Relaxed structures from a DFT study of the reaction N2(g) → N2* (addition to dangling bonds; one N atom bonds to each site) at an atom of a step's edge and a top atom bonded to it (bare Si and bare C) on otherwise H-covered 4H-SiC(000-1) with bilayer steps

They can include metastable forms and reference structures, such as a clean host or a free molecule. Learned potentials proposed many of the starting structures, and made any amorphous part.

A slab (C80H70Si80), relaxed in r2SCAN+rVV10 with the first 96 atoms held:
230
Lattice="12.2996 0 0 0 21.3035 0 0 0 22.5" pbc="T T F"
H 0 0 6
H 3.075 0 6
H 6.15 0 6
H 9.225 0 6
H 1.537 2.663 6
H 4.612 2.663 6
H 7.687 2.663 6
H 10.762 2.663 6
H 0 5.326 6
H 3.075 5.326 6
H 6.15 5.326 6
H 9.225 5.326 6
H 1.537 7.989 6
H 4.612 7.989 6
H 7.687 7.989 6
H 10.762 7.989 6
H 0 10.652 6
H 3.075 10.652 6
H 6.15 10.652 6
H 9.225 10.652 6
H 1.537 13.315 6
H 4.612 13.315 6
H 7.687 13.315 6
H 10.762 13.315 6
H 0 15.978 6
H 3.075 15.978 6
H 6.15 15.978 6
H 9.225 15.978 6
H 1.537 18.641 6
H 4.612 18.641 6
H 7.687 18.641 6
H 10.762 18.641 6
Si 0 0 7.49
Si 3.075 0 7.49
Si 6.15 0 7.49
Si 9.225 0 7.49
Si 1.537 2.663 7.49
Si 4.612 2.663 7.49
Si 7.687 2.663 7.49
Si 10.762 2.663 7.49
Si 0 5.326 7.49
Si 3.075 5.326 7.49
Si 6.15 5.326 7.49
Si 9.225 5.326 7.49
Si 1.537 7.989 7.49
Si 4.612 7.989 7.49
Si 7.687 7.989 7.49
Si 10.762 7.989 7.49
Si 0 10.652 7.49
Si 3.075 10.652 7.49
Si 6.15 10.652 7.49
Si 9.225 10.652 7.49
Si 1.537 13.315 7.49
Si 4.612 13.315 7.49
Si 7.687 13.315 7.49
Si 10.762 13.315 7.49
Si 0 15.978 7.49
Si 3.075 15.978 7.49
Si 6.15 15.978 7.49
Si 9.225 15.978 7.49
Si 1.537 18.641 7.49
Si 4.612 18.641 7.49
Si 7.687 18.641 7.49
Si 10.762 18.641 7.49
C 0 1.775 8.117
C 3.075 1.775 8.117
C 6.15 1.775 8.117
C 9.225 1.775 8.117
C 1.537 4.438 8.117
C 4.612 4.438 8.117
C 7.687 4.438 8.117
C 10.762 4.438 8.117
C 0 7.101 8.117
C 3.075 7.101 8.117
C 6.15 7.101 8.117
C 9.225 7.101 8.117
C 1.537 9.764 8.117
C 4.612 9.764 8.117
C 7.687 9.764 8.117
C 10.762 9.764 8.117
C 0 12.427 8.117
C 3.075 12.427 8.117
C 6.15 12.427 8.117
C 9.225 12.427 8.117
C 1.537 15.09 8.117
C 4.612 15.09 8.117
C 7.687 15.09 8.117
C 10.762 15.09 8.117
C 0 17.753 8.117
C 3.075 17.753 8.117
C 6.15 17.753 8.117
C 9.225 17.753 8.117
C 1.537 20.416 8.117
C 4.612 20.416 8.117
C 7.687 20.416 8.117
C 10.762 20.416 8.117
Si 0 1.778 10.002
Si 3.075 1.779 10.002
Si 6.15 1.778 10.002
Si 9.225 1.778 10.002
Si 1.537 4.442 9.999
Si 4.611 4.441 10
Si 7.688 4.438 9.999
Si 10.763 4.44 9.998
Si 0.002 7.104 10
Si 3.07 7.11 10.001
Si 6.151 7.095 9.998
Si 9.228 7.101 9.999
Si 1.537 9.759 10
Si 4.585 9.772 10.004
Si 7.708 9.764 9.99
Si 10.769 9.761 9.999
Si 0.004 12.421 9.999
Si 3.078 12.422 10.003
Si 6.138 12.422 10.001
Si 9.229 12.424 9.997
Si 1.539 15.088 10.009
Si 4.612 15.088 10.009
Si 7.686 15.088 10.008
Si 10.764 15.088 10.008
Si 0.001 17.746 10.015
Si 3.075 17.745 10.015
Si 6.15 17.745 10.015
Si 9.225 17.746 10.014
Si 1.538 20.421 9.986
Si 4.612 20.421 9.986
Si 7.687 20.421 9.986
Si 10.762 20.421 9.986
C 1.538 0.889 10.591
C 4.612 0.889 10.591
C 7.687 0.889 10.591
C 10.762 0.888 10.591
C 0 3.554 10.591
C 3.075 3.555 10.592
C 6.149 3.555 10.592
C 9.225 3.554 10.591
C 1.537 6.214 10.583
C 4.613 6.22 10.586
C 7.687 6.216 10.586
C 10.763 6.214 10.583
C -0.001 8.872 10.631
C 3.063 8.87 10.623
C 6.158 8.87 10.622
C 9.229 8.872 10.63
C 1.538 11.532 10.63
C 4.609 11.543 10.644
C 7.688 11.533 10.629
C 10.763 11.532 10.629
C 0 14.194 10.628
C 3.075 14.195 10.63
C 6.151 14.195 10.629
C 9.225 14.194 10.629
C 0 19.537 10.568
C 3.075 19.536 10.567
C 6.15 19.536 10.568
C 9.225 19.536 10.567
C 1.538 16.866 10.664
C 4.613 16.866 10.664
C 7.688 16.865 10.664
C 10.763 16.866 10.664
H 1.538 0.883 11.692
H 4.612 0.882 11.692
H 7.687 0.883 11.692
H 10.763 0.883 11.692
H 0 3.558 11.692
H 3.074 3.558 11.693
H 6.15 3.555 11.693
H 9.226 3.556 11.693
H 1.539 6.203 11.682
H 4.608 6.21 11.687
H 7.69 6.202 11.687
H 10.765 6.198 11.682
H 0 19.583 11.662
H 3.075 19.583 11.661
H 6.15 19.583 11.662
H 9.225 19.583 11.661
Si 6.089 9.19 12.426
Si 0.011 8.865 12.514
Si 3.108 8.883 12.527
Si 9.234 8.862 12.506
Si 1.542 11.508 12.522
Si 7.696 11.544 12.513
Si 10.771 11.512 12.519
Si 0.003 14.169 12.517
Si 3.078 14.163 12.519
Si 6.148 14.169 12.517
Si 9.227 14.176 12.516
Si 4.608 11.478 12.576
Si 1.54 16.837 12.566
Si 4.613 16.838 12.566
Si 7.688 16.84 12.565
Si 10.764 16.841 12.565
H 3.066 7.466 13.009
H 9.226 7.463 13.036
H 12.295 7.461 13.033
C 1.543 9.732 13.117
C 7.69 9.724 13.121
C 10.763 9.731 13.12
C 0.003 12.394 13.116
C 3.071 12.392 13.127
C 6.156 12.395 13.122
C 9.235 12.396 13.12
C 1.54 15.044 13.115
C 4.613 15.045 13.116
C 7.688 15.046 13.115
C 10.765 15.047 13.115
C 4.603 9.72 13.151
C 0.002 17.597 13.314
C 3.076 17.596 13.314
C 6.15 17.597 13.314
C 9.226 17.598 13.313
H 0.004 18.687 13.299
H 3.076 18.687 13.299
H 6.15 18.687 13.299
H 9.226 18.689 13.299
H 1.557 9.737 14.216
H 10.765 9.734 14.219
H 7.629 9.755 14.215
H 0.004 12.401 14.216
H 3.057 12.393 14.227
H 6.172 12.403 14.222
H 9.229 12.403 14.22
H 1.539 15.032 14.216
H 4.614 15.033 14.217
H 7.688 15.035 14.216
H 10.765 15.036 14.216
H 0.001 17.298 14.371
H 3.076 17.297 14.371
H 6.15 17.299 14.371
H 9.226 17.3 14.37

A slab (C80H70N2Si80), relaxed in r2SCAN+rVV10 with the first 96 atoms held:
232
Lattice="12.2996 0 0 0 21.3035 0 0 0 22.5" pbc="T T F"
H 0 0 6
H 3.075 0 6
H 6.15 0 6
H 9.225 0 6
H 1.537 2.663 6
H 4.612 2.663 6
H 7.687 2.663 6
H 10.762 2.663 6
H 0 5.326 6
H 3.075 5.326 6
H 6.15 5.326 6
H 9.225 5.326 6
H 1.537 7.989 6
H 4.612 7.989 6
H 7.687 7.989 6
H 10.762 7.989 6
H 0 10.652 6
H 3.075 10.652 6
H 6.15 10.652 6
H 9.225 10.652 6
H 1.537 13.315 6
H 4.612 13.315 6
H 7.687 13.315 6
H 10.762 13.315 6
H 0 15.978 6
H 3.075 15.978 6
H 6.15 15.978 6
H 9.225 15.978 6
H 1.537 18.641 6
H 4.612 18.641 6
H 7.687 18.641 6
H 10.762 18.641 6
Si 0 0 7.49
Si 3.075 0 7.49
Si 6.15 0 7.49
Si 9.225 0 7.49
Si 1.537 2.663 7.49
Si 4.612 2.663 7.49
Si 7.687 2.663 7.49
Si 10.762 2.663 7.49
Si 0 5.326 7.49
Si 3.075 5.326 7.49
Si 6.15 5.326 7.49
Si 9.225 5.326 7.49
Si 1.537 7.989 7.49
Si 4.612 7.989 7.49
Si 7.687 7.989 7.49
Si 10.762 7.989 7.49
Si 0 10.652 7.49
Si 3.075 10.652 7.49
Si 6.15 10.652 7.49
Si 9.225 10.652 7.49
Si 1.537 13.315 7.49
Si 4.612 13.315 7.49
Si 7.687 13.315 7.49
Si 10.762 13.315 7.49
Si 0 15.978 7.49
Si 3.075 15.978 7.49
Si 6.15 15.978 7.49
Si 9.225 15.978 7.49
Si 1.537 18.641 7.49
Si 4.612 18.641 7.49
Si 7.687 18.641 7.49
Si 10.762 18.641 7.49
C 0 1.775 8.117
C 3.075 1.775 8.117
C 6.15 1.775 8.117
C 9.225 1.775 8.117
C 1.537 4.438 8.117
C 4.612 4.438 8.117
C 7.687 4.438 8.117
C 10.762 4.438 8.117
C 0 7.101 8.117
C 3.075 7.101 8.117
C 6.15 7.101 8.117
C 9.225 7.101 8.117
C 1.537 9.764 8.117
C 4.612 9.764 8.117
C 7.687 9.764 8.117
C 10.762 9.764 8.117
C 0 12.427 8.117
C 3.075 12.427 8.117
C 6.15 12.427 8.117
C 9.225 12.427 8.117
C 1.537 15.09 8.117
C 4.612 15.09 8.117
C 7.687 15.09 8.117
C 10.762 15.09 8.117
C 0 17.753 8.117
C 3.075 17.753 8.117
C 6.15 17.753 8.117
C 9.225 17.753 8.117
C 1.537 20.416 8.117
C 4.612 20.416 8.117
C 7.687 20.416 8.117
C 10.762 20.416 8.117
Si 0 1.778 10.002
Si 3.075 1.778 10.002
Si 6.15 1.778 10.002
Si 9.225 1.777 10.002
Si 1.537 4.442 9.999
Si 4.611 4.441 9.998
Si 7.688 4.438 9.998
Si 10.763 4.44 9.998
Si 0.002 7.104 10
Si 3.069 7.111 10
Si 6.151 7.096 10
Si 9.228 7.101 9.998
Si 1.538 9.759 10.001
Si 4.587 9.772 10.004
Si 7.706 9.763 9.991
Si 10.769 9.761 9.999
Si 0.004 12.421 9.999
Si 3.078 12.422 10.003
Si 6.138 12.423 10
Si 9.228 12.424 9.997
Si 1.539 15.088 10.009
Si 4.612 15.088 10.009
Si 7.686 15.088 10.008
Si 10.764 15.088 10.008
Si 0.001 17.746 10.014
Si 3.075 17.745 10.014
Si 6.15 17.746 10.014
Si 9.225 17.746 10.014
Si 1.538 20.421 9.986
Si 4.612 20.421 9.986
Si 7.687 20.421 9.986
Si 10.762 20.421 9.986
C 1.538 0.889 10.591
C 4.612 0.889 10.591
C 7.687 0.889 10.59
C 10.762 0.888 10.59
C 0 3.554 10.591
C 3.075 3.555 10.592
C 6.149 3.555 10.592
C 9.225 3.554 10.591
C 1.537 6.214 10.583
C 4.612 6.219 10.583
C 7.689 6.215 10.584
C 10.763 6.214 10.582
C -0.001 8.872 10.632
C 3.064 8.87 10.626
C 6.159 8.87 10.626
C 9.229 8.871 10.63
C 1.538 11.532 10.63
C 4.609 11.544 10.642
C 7.688 11.533 10.628
C 10.763 11.532 10.63
C 0 14.193 10.629
C 3.074 14.196 10.63
C 6.15 14.195 10.628
C 9.225 14.194 10.629
C 0 19.536 10.567
C 3.075 19.536 10.567
C 6.15 19.536 10.567
C 9.225 19.536 10.567
C 1.537 16.866 10.664
C 4.613 16.866 10.664
C 7.688 16.866 10.664
C 10.762 16.866 10.664
H 1.538 0.883 11.692
H 4.612 0.882 11.692
H 7.687 0.882 11.692
H 10.762 0.883 11.692
H 0 3.558 11.692
H 3.074 3.558 11.693
H 6.15 3.555 11.693
H 9.226 3.556 11.693
H 1.539 6.204 11.682
H 4.597 6.206 11.683
H 7.699 6.201 11.683
H 10.765 6.199 11.682
H 0 19.583 11.661
H 3.075 19.583 11.661
H 6.15 19.583 11.661
H 9.225 19.583 11.661
Si 6.087 9.186 12.431
Si 0.011 8.864 12.514
Si 3.112 8.887 12.531
Si 9.231 8.863 12.506
Si 1.542 11.508 12.522
Si 7.695 11.544 12.514
Si 10.77 11.512 12.519
Si 0.003 14.169 12.517
Si 3.078 14.164 12.518
Si 6.148 14.169 12.516
Si 9.227 14.176 12.516
Si 4.607 11.478 12.573
Si 1.539 16.838 12.565
Si 4.613 16.838 12.565
Si 7.688 16.84 12.565
Si 10.764 16.841 12.565
H 3.079 7.467 13.016
H 9.216 7.464 13.038
H 12.295 7.46 13.034
C 1.543 9.731 13.118
C 7.688 9.727 13.12
C 10.762 9.73 13.12
C 0.002 12.393 13.116
C 3.071 12.393 13.125
C 6.155 12.396 13.121
C 9.234 12.396 13.119
C 1.54 15.045 13.115
C 4.613 15.046 13.115
C 7.688 15.047 13.114
C 10.765 15.047 13.115
C 4.603 9.726 13.156
C 0.002 17.597 13.314
C 3.076 17.597 13.314
C 6.15 17.597 13.314
C 9.226 17.598 13.313
H 0.003 18.687 13.301
H 3.075 18.687 13.301
H 6.15 18.688 13.301
H 9.226 18.688 13.301
N 6.14 6.747 13.82
H 1.555 9.738 14.217
H 10.763 9.733 14.219
H 7.63 9.759 14.215
H 0.003 12.4 14.217
H 3.059 12.393 14.225
H 6.169 12.403 14.221
H 9.229 12.404 14.219
H 1.539 15.033 14.216
H 4.613 15.033 14.216
H 7.688 15.035 14.215
H 10.764 15.036 14.216
H 0.001 17.297 14.371
H 3.076 17.297 14.371
H 6.15 17.297 14.37
H 9.226 17.298 14.37
N 6.008 6.182 14.747

A slab (C80H70N2Si80), relaxed in r2SCAN+rVV10 with the first 96 atoms held:
232
Lattice="12.2996 0 0 0 21.3035 0 0 0 22.5" pbc="T T F"
H 0 0 6
H 3.075 0 6
H 6.15 0 6
H 9.225 0 6
H 1.537 2.663 6
H 4.612 2.663 6
H 7.687 2.663 6
H 10.762 2.663 6
H 0 5.326 6
H 3.075 5.326 6
H 6.15 5.326 6
H 9.225 5.326 6
H 1.537 7.989 6
H 4.612 7.989 6
H 7.687 7.989 6
H 10.762 7.989 6
H 0 10.652 6
H 3.075 10.652 6
H 6.15 10.652 6
H 9.225 10.652 6
H 1.537 13.315 6
H 4.612 13.315 6
H 7.687 13.315 6
H 10.762 13.315 6
H 0 15.978 6
H 3.075 15.978 6
H 6.15 15.978 6
H 9.225 15.978 6
H 1.537 18.641 6
H 4.612 18.641 6
H 7.687 18.641 6
H 10.762 18.641 6
Si 0 0 7.49
Si 3.075 0 7.49
Si 6.15 0 7.49
Si 9.225 0 7.49
Si 1.537 2.663 7.49
Si 4.612 2.663 7.49
Si 7.687 2.663 7.49
Si 10.762 2.663 7.49
Si 0 5.326 7.49
Si 3.075 5.326 7.49
Si 6.15 5.326 7.49
Si 9.225 5.326 7.49
Si 1.537 7.989 7.49
Si 4.612 7.989 7.49
Si 7.687 7.989 7.49
Si 10.762 7.989 7.49
Si 0 10.652 7.49
Si 3.075 10.652 7.49
Si 6.15 10.652 7.49
Si 9.225 10.652 7.49
Si 1.537 13.315 7.49
Si 4.612 13.315 7.49
Si 7.687 13.315 7.49
Si 10.762 13.315 7.49
Si 0 15.978 7.49
Si 3.075 15.978 7.49
Si 6.15 15.978 7.49
Si 9.225 15.978 7.49
Si 1.537 18.641 7.49
Si 4.612 18.641 7.49
Si 7.687 18.641 7.49
Si 10.762 18.641 7.49
C 0 1.775 8.117
C 3.075 1.775 8.117
C 6.15 1.775 8.117
C 9.225 1.775 8.117
C 1.537 4.438 8.117
C 4.612 4.438 8.117
C 7.687 4.438 8.117
C 10.762 4.438 8.117
C 0 7.101 8.117
C 3.075 7.101 8.117
C 6.15 7.101 8.117
C 9.225 7.101 8.117
C 1.537 9.764 8.117
C 4.612 9.764 8.117
C 7.687 9.764 8.117
C 10.762 9.764 8.117
C 0 12.427 8.117
C 3.075 12.427 8.117
C 6.15 12.427 8.117
C 9.225 12.427 8.117
C 1.537 15.09 8.117
C 4.612 15.09 8.117
C 7.687 15.09 8.117
C 10.762 15.09 8.117
C 0 17.753 8.117
C 3.075 17.753 8.117
C 6.15 17.753 8.117
C 9.225 17.753 8.117
C 1.537 20.416 8.117
C 4.612 20.416 8.117
C 7.687 20.416 8.117
C 10.762 20.416 8.117
Si 0 1.778 10.002
Si 3.075 1.778 10.001
Si 6.149 1.777 10.002
Si 9.225 1.777 10.002
Si 1.537 4.442 9.998
Si 4.61 4.441 9.999
Si 7.688 4.438 9.998
Si 10.763 4.44 9.998
Si 0.002 7.104 10
Si 3.07 7.11 10
Si 6.151 7.095 10
Si 9.228 7.101 9.998
Si 1.538 9.759 10.001
Si 4.586 9.772 10.005
Si 7.706 9.764 9.991
Si 10.769 9.761 10
Si 0.004 12.421 9.999
Si 3.078 12.422 10.003
Si 6.139 12.423 10.001
Si 9.229 12.424 9.997
Si 1.539 15.088 10.009
Si 4.612 15.088 10.009
Si 7.686 15.088 10.008
Si 10.764 15.088 10.008
Si 0.001 17.746 10.014
Si 3.075 17.745 10.015
Si 6.15 17.745 10.014
Si 9.225 17.746 10.014
Si 1.538 20.421 9.986
Si 4.612 20.421 9.986
Si 7.687 20.421 9.986
Si 10.762 20.421 9.986
C 1.537 0.889 10.59
C 4.612 0.889 10.59
C 7.687 0.889 10.591
C 10.762 0.888 10.591
C 0 3.554 10.591
C 3.074 3.554 10.59
C 6.149 3.554 10.591
C 9.225 3.554 10.592
C 1.537 6.214 10.583
C 4.612 6.219 10.584
C 7.689 6.215 10.584
C 10.763 6.215 10.582
C -0.001 8.872 10.632
C 3.064 8.87 10.626
C 6.159 8.87 10.626
C 9.229 8.872 10.631
C 1.538 11.532 10.63
C 4.609 11.544 10.642
C 7.688 11.534 10.628
C 10.763 11.532 10.63
C 0.001 14.194 10.629
C 3.075 14.196 10.629
C 6.151 14.195 10.628
C 9.226 14.194 10.629
C 0 19.536 10.567
C 3.075 19.536 10.567
C 6.15 19.536 10.567
C 9.225 19.536 10.567
C 1.538 16.866 10.664
C 4.613 16.866 10.664
C 7.688 16.866 10.664
C 10.763 16.866 10.664
H 1.538 0.883 11.692
H 4.612 0.883 11.692
H 7.687 0.882 11.692
H 10.762 0.882 11.692
H 0 3.558 11.692
H 3.069 3.554 11.691
H 6.149 3.555 11.693
H 9.225 3.557 11.693
H 1.539 6.204 11.682
H 4.598 6.208 11.684
H 7.698 6.202 11.684
H 10.765 6.2 11.682
H 0 19.583 11.661
H 3.075 19.583 11.661
H 6.15 19.583 11.661
H 9.225 19.583 11.661
Si 6.088 9.19 12.43
Si 0.011 8.865 12.514
Si 3.113 8.887 12.531
Si 9.231 8.863 12.507
Si 1.542 11.508 12.522
Si 7.696 11.545 12.514
Si 10.77 11.513 12.52
Si 0.003 14.169 12.517
Si 3.078 14.164 12.518
Si 6.148 14.17 12.516
Si 9.228 14.176 12.516
Si 4.608 11.479 12.573
Si 1.539 16.838 12.565
Si 4.613 16.839 12.565
Si 7.688 16.841 12.565
Si 10.764 16.841 12.565
H 3.079 7.468 13.015
H 9.218 7.464 13.038
H 12.296 7.461 13.034
C 1.544 9.731 13.118
C 7.689 9.729 13.121
C 10.762 9.731 13.12
C 0.003 12.394 13.116
C 3.071 12.393 13.126
C 6.155 12.397 13.121
C 9.235 12.397 13.119
C 1.54 15.045 13.115
C 4.613 15.046 13.115
C 7.688 15.047 13.114
C 10.765 15.048 13.115
C 4.604 9.726 13.156
C 0.002 17.597 13.314
C 3.076 17.597 13.314
C 6.151 17.597 13.314
C 9.226 17.598 13.313
H 0.004 18.688 13.302
H 3.076 18.688 13.302
H 6.15 18.688 13.302
H 9.226 18.689 13.302
N 6.154 6.683 13.869
H 1.556 9.738 14.217
H 10.764 9.734 14.219
H 7.631 9.762 14.215
H 0.004 12.401 14.217
H 3.06 12.394 14.226
H 6.169 12.404 14.221
H 9.229 12.405 14.219
H 1.539 15.033 14.216
H 4.614 15.033 14.216
H 7.688 15.035 14.215
H 10.765 15.037 14.216
H 0.001 17.296 14.37
H 3.076 17.296 14.37
H 6.151 17.296 14.37
H 9.226 17.297 14.37
N 5.957 6.023 14.718
